Relaxed point defects in Mg8ZnN6 (P63/mcm)

Each is one defect in a periodic cell, named by the atoms that it adds and removes. Nearby atoms may have rearranged, and its site needn't be the most stable one. Unless it was free, the lattice is the bulk crystal's, which may come from another functional.

Si in place of one N atom (Mg48N35SiZn6, charge +2, atomic moments summing to 0.5 μB), relaxed in r2SCAN:
90
Lattice="8.9121 5.1454 0 0 10.2908 0 0 0 12.1677" pbc="T T T"
N 5.904 10.214 0.049
N 8.889 11.918 0.147
N 5.945 6.79 0.228
N 2.926 5.008 0.277
Mg 1.984 10.236 0.802
Mg 1.897 3.098 0.877
Mg 4.986 4.978 0.92
Mg 8.134 6.756 0.91
Mg 1.985 6.913 0.927
Mg 4.797 8.624 0.93
Mg 4.881 11.947 0.928
Mg 7.879 10.094 0.964
Mg 7.843 13.707 0.958
Mg 6.166 6.829 2.609
Mg 2.832 4.791 2.662
Mg 8.862 11.919 2.835
N 2.108 2.963 3.026
N 4.872 5.187 3.027
N 8.063 6.684 3.004
N 1.984 6.775 3.036
N 4.832 8.516 3.03
Zn 0.111 10.1 2.987
N 7.9 10.15 3.034
Zn 5.925 10.267 3.036
N 4.768 11.961 3.025
N 7.837 13.624 3.03
Si 2.986 11.674 3.137
Mg 2.647 8.998 3.21
Mg 0.046 3.277 3.318
Mg 5.861 3.392 3.29
Zn 3.875 6.857 3.267
Mg 7.852 6.659 5.087
Mg 1.867 6.76 5.148
Mg 4.977 8.536 5.146
Mg 7.873 10.29 5.111
Mg 7.998 13.654 5.097
Mg 2.108 3.258 5.195
Mg 4.916 5.163 5.163
Mg 4.792 11.865 5.192
Mg 1.967 10.445 5.347
N 8.906 8.494 5.87
N 5.9 13.661 5.892
N 2.945 5.085 6.045
N 2.932 8.532 5.991
N 5.915 10.226 6.045
N 8.877 15.379 6.131
N 5.909 6.799 6.181
N 8.882 11.932 6.161
N 2.958 11.997 6.469
Mg 6.963 8.548 7.039
Mg 6.841 11.952 7.043
Mg 0.805 1.719 7.099
Mg 4.01 3.466 7.106
Mg 0.999 4.992 7.055
Mg 6.938 4.992 7.064
Mg 3.84 6.811 7.072
Mg 0.993 8.559 7.071
Mg 4.003 10.128 7.114
Mg 5.915 6.784 8.931
Mg 2.944 11.952 8.855
Mg 8.892 11.92 8.99
N 0.926 1.644 9.08
N 3.944 3.401 9.139
Zn 2.946 5.08 9.12
N 6.91 5.068 9.118
N 0.952 8.505 9.114
N 6.898 8.506 9.125
N 3.966 10.207 9.111
Zn 5.935 10.215 9.113
N 6.904 11.917 9.128
Zn 8.883 15.359 9.078
N 0.99 5.067 9.158
N 3.93 6.771 9.15
Mg 2.941 8.504 9.329
Mg 5.923 13.643 9.321
Mg 8.878 8.516 9.351
Mg 1.023 1.517 11.049
Mg 4.005 10.312 11.106
Mg 3.852 3.347 11.161
Mg 6.97 5.142 11.165
Mg 3.991 6.722 11.213
Mg 0.858 8.494 11.155
Mg 6.817 8.463 11.212
Mg 6.943 11.852 11.218
Mg 1.025 5.101 11.261
N 2.951 8.489 11.977
N 8.907 8.459 12.027
N 2.951 11.916 12.006
N 5.911 13.646 12.068
N 8.903 15.352 12.089

Si in place of one N atom (Mg48N35SiZn6, charge +1), relaxed in r2SCAN:
90
Lattice="8.9121 5.1454 0 0 10.2908 0 0 0 12.1677" pbc="T T T"
N 5.907 10.22 0.042
N 8.89 11.92 0.137
N 5.942 6.791 0.226
N 2.93 5.012 0.265
Mg 2.001 10.273 0.823
Mg 1.91 3.089 0.872
Mg 4.986 4.982 0.923
Mg 8.141 6.736 0.934
Mg 1.976 6.914 0.934
Mg 4.787 8.65 0.942
Mg 4.873 11.947 0.933
Mg 7.883 10.097 0.968
Mg 7.85 13.726 0.981
Mg 6.162 6.834 2.624
Mg 2.831 4.78 2.674
Mg 8.851 11.927 2.855
N 2.127 2.94 3.02
N 4.861 5.201 3.031
N 1.976 6.727 3.034
N 8.055 6.659 3.015
N 4.846 8.514 3.037
N 7.909 10.137 3.034
Zn 5.93 10.286 3.044
N 4.825 12.005 3.04
N 7.805 13.613 3.032
Zn 0.194 10.055 3.06
Si 3.058 11.624 3.051
Mg 2.64 9.051 3.167
Mg 0.053 3.251 3.301
Mg 5.863 3.416 3.293
Zn 3.857 6.876 3.26
Mg 7.853 6.643 5.089
Mg 1.868 6.775 5.147
Mg 7.876 10.279 5.108
Mg 8.002 13.663 5.091
Mg 2.113 3.239 5.172
Mg 4.907 5.17 5.168
Mg 4.959 8.541 5.15
Mg 4.785 11.864 5.174
Mg 1.933 10.417 5.295
N 8.906 8.488 5.877
N 5.892 13.668 5.915
N 2.941 5.08 6.048
N 2.938 8.513 6.048
N 5.913 10.226 6.047
N 5.904 6.798 6.194
N 8.881 11.927 6.165
N 8.858 15.377 6.182
N 2.947 11.991 6.448
Mg 1.002 4.984 7.045
Mg 6.958 8.543 7.036
Mg 6.837 11.956 7.035
Mg 0.818 1.707 7.092
Mg 4.004 3.456 7.098
Mg 6.925 4.988 7.074
Mg 3.837 6.81 7.08
Mg 0.994 8.561 7.08
Mg 3.976 10.137 7.105
Mg 5.912 6.785 8.934
Mg 2.94 11.957 8.882
Mg 8.891 11.919 8.989
N 0.921 1.646 9.074
N 3.946 3.404 9.126
Zn 2.945 5.08 9.115
N 6.904 5.071 9.125
N 0.95 8.503 9.122
N 6.894 8.508 9.128
N 3.962 10.208 9.104
Zn 5.93 10.217 9.108
N 6.903 11.917 9.126
Zn 8.876 15.359 9.062
N 0.989 5.064 9.154
N 3.93 6.769 9.16
Mg 2.94 8.503 9.321
Mg 8.874 8.516 9.342
Mg 5.923 13.645 9.322
Mg 1.01 1.518 11.044
Mg 3.856 3.361 11.15
Mg 4.001 10.316 11.101
Mg 6.971 5.143 11.166
Mg 3.991 6.729 11.222
Mg 0.863 8.506 11.163
Mg 6.817 8.459 11.222
Mg 6.947 11.863 11.222
Mg 1.026 5.101 11.261
N 2.945 11.939 11.936
N 2.953 8.492 11.973
N 8.904 8.459 12.033
N 5.911 13.656 12.052
N 8.903 15.36 12.077

Si in place of one N atom (Mg48N35SiZn6, atomic moments summing to 0.5 μB), relaxed in r2SCAN:
90
Lattice="8.9121 5.1454 0 0 10.2908 0 0 0 12.1677" pbc="T T T"
N 5.91 10.225 0.023
N 8.889 11.921 0.102
N 2.933 5.017 0.223
N 5.941 6.791 0.198
Mg 1.994 10.289 0.822
Mg 1.921 3.107 0.872
Mg 4.982 4.98 0.911
Mg 8.118 6.734 0.937
Mg 1.983 6.906 0.932
Mg 4.795 8.64 0.929
Mg 4.877 11.947 0.932
Mg 7.887 10.111 0.965
Mg 7.855 13.715 0.98
Mg 6.121 6.835 2.619
Mg 2.849 4.807 2.674
Mg 8.868 11.922 2.88
N 2.124 2.952 3.018
N 4.876 5.169 2.983
N 1.978 6.729 2.997
N 8.031 6.666 3.019
N 4.836 8.541 2.988
N 7.91 10.14 3.029
Zn 5.919 10.259 3.032
Si 3.055 11.627 3.043
N 4.825 12 3.037
N 7.813 13.606 3.033
Mg 2.658 9.016 3.105
Zn 0.191 10.056 3.053
Mg 0.052 3.254 3.29
Mg 5.864 3.416 3.295
Zn 3.869 6.858 3.492
Mg 7.846 6.652 5.102
Mg 7.871 10.273 5.1
Mg 8 13.661 5.091
Mg 2.105 3.244 5.178
Mg 4.894 5.203 5.17
Mg 1.911 6.787 5.151
Mg 4.927 8.506 5.15
Mg 4.788 11.855 5.163
Mg 1.954 10.382 5.296
N 8.901 8.491 5.883
N 5.897 13.66 5.923
N 5.914 10.224 6.049
N 2.925 5.048 6.107
N 2.917 8.551 6.167
N 8.875 11.927 6.155
N 8.862 15.372 6.168
N 5.948 6.791 6.293
N 2.948 11.983 6.442
Mg 0.998 4.996 7.04
Mg 6.953 8.549 7.037
Mg 6.839 11.951 7.034
Mg 0.821 1.698 7.081
Mg 4.003 3.452 7.091
Mg 6.931 4.988 7.072
Mg 3.841 6.807 7.084
Mg 0.983 8.562 7.088
Mg 3.983 10.145 7.11
Mg 5.918 6.784 8.894
Mg 2.939 11.96 8.884
Mg 8.888 11.919 9
N 0.92 1.647 9.071
N 3.949 3.401 9.124
Zn 2.945 5.081 9.094
N 6.905 5.066 9.128
N 0.943 8.502 9.133
N 6.897 8.51 9.132
N 3.964 10.217 9.112
Zn 5.931 10.216 9.118
N 6.901 11.918 9.119
Zn 8.874 15.359 9.075
N 0.984 5.066 9.152
N 3.934 6.77 9.161
Mg 2.94 8.506 9.279
Mg 8.874 8.519 9.323
Mg 5.924 13.645 9.32
Mg 1 1.535 11.048
Mg 3.859 3.366 11.143
Mg 3.995 10.307 11.102
Mg 6.964 5.144 11.164
Mg 3.988 6.732 11.209
Mg 0.876 8.509 11.168
Mg 6.822 8.46 11.216
Mg 6.941 11.87 11.215
Mg 1.029 5.099 11.251
N 2.942 11.945 11.926
N 2.952 8.498 11.977
N 8.904 8.46 12.044
N 5.916 13.653 12.036
N 8.9 15.366 12.073
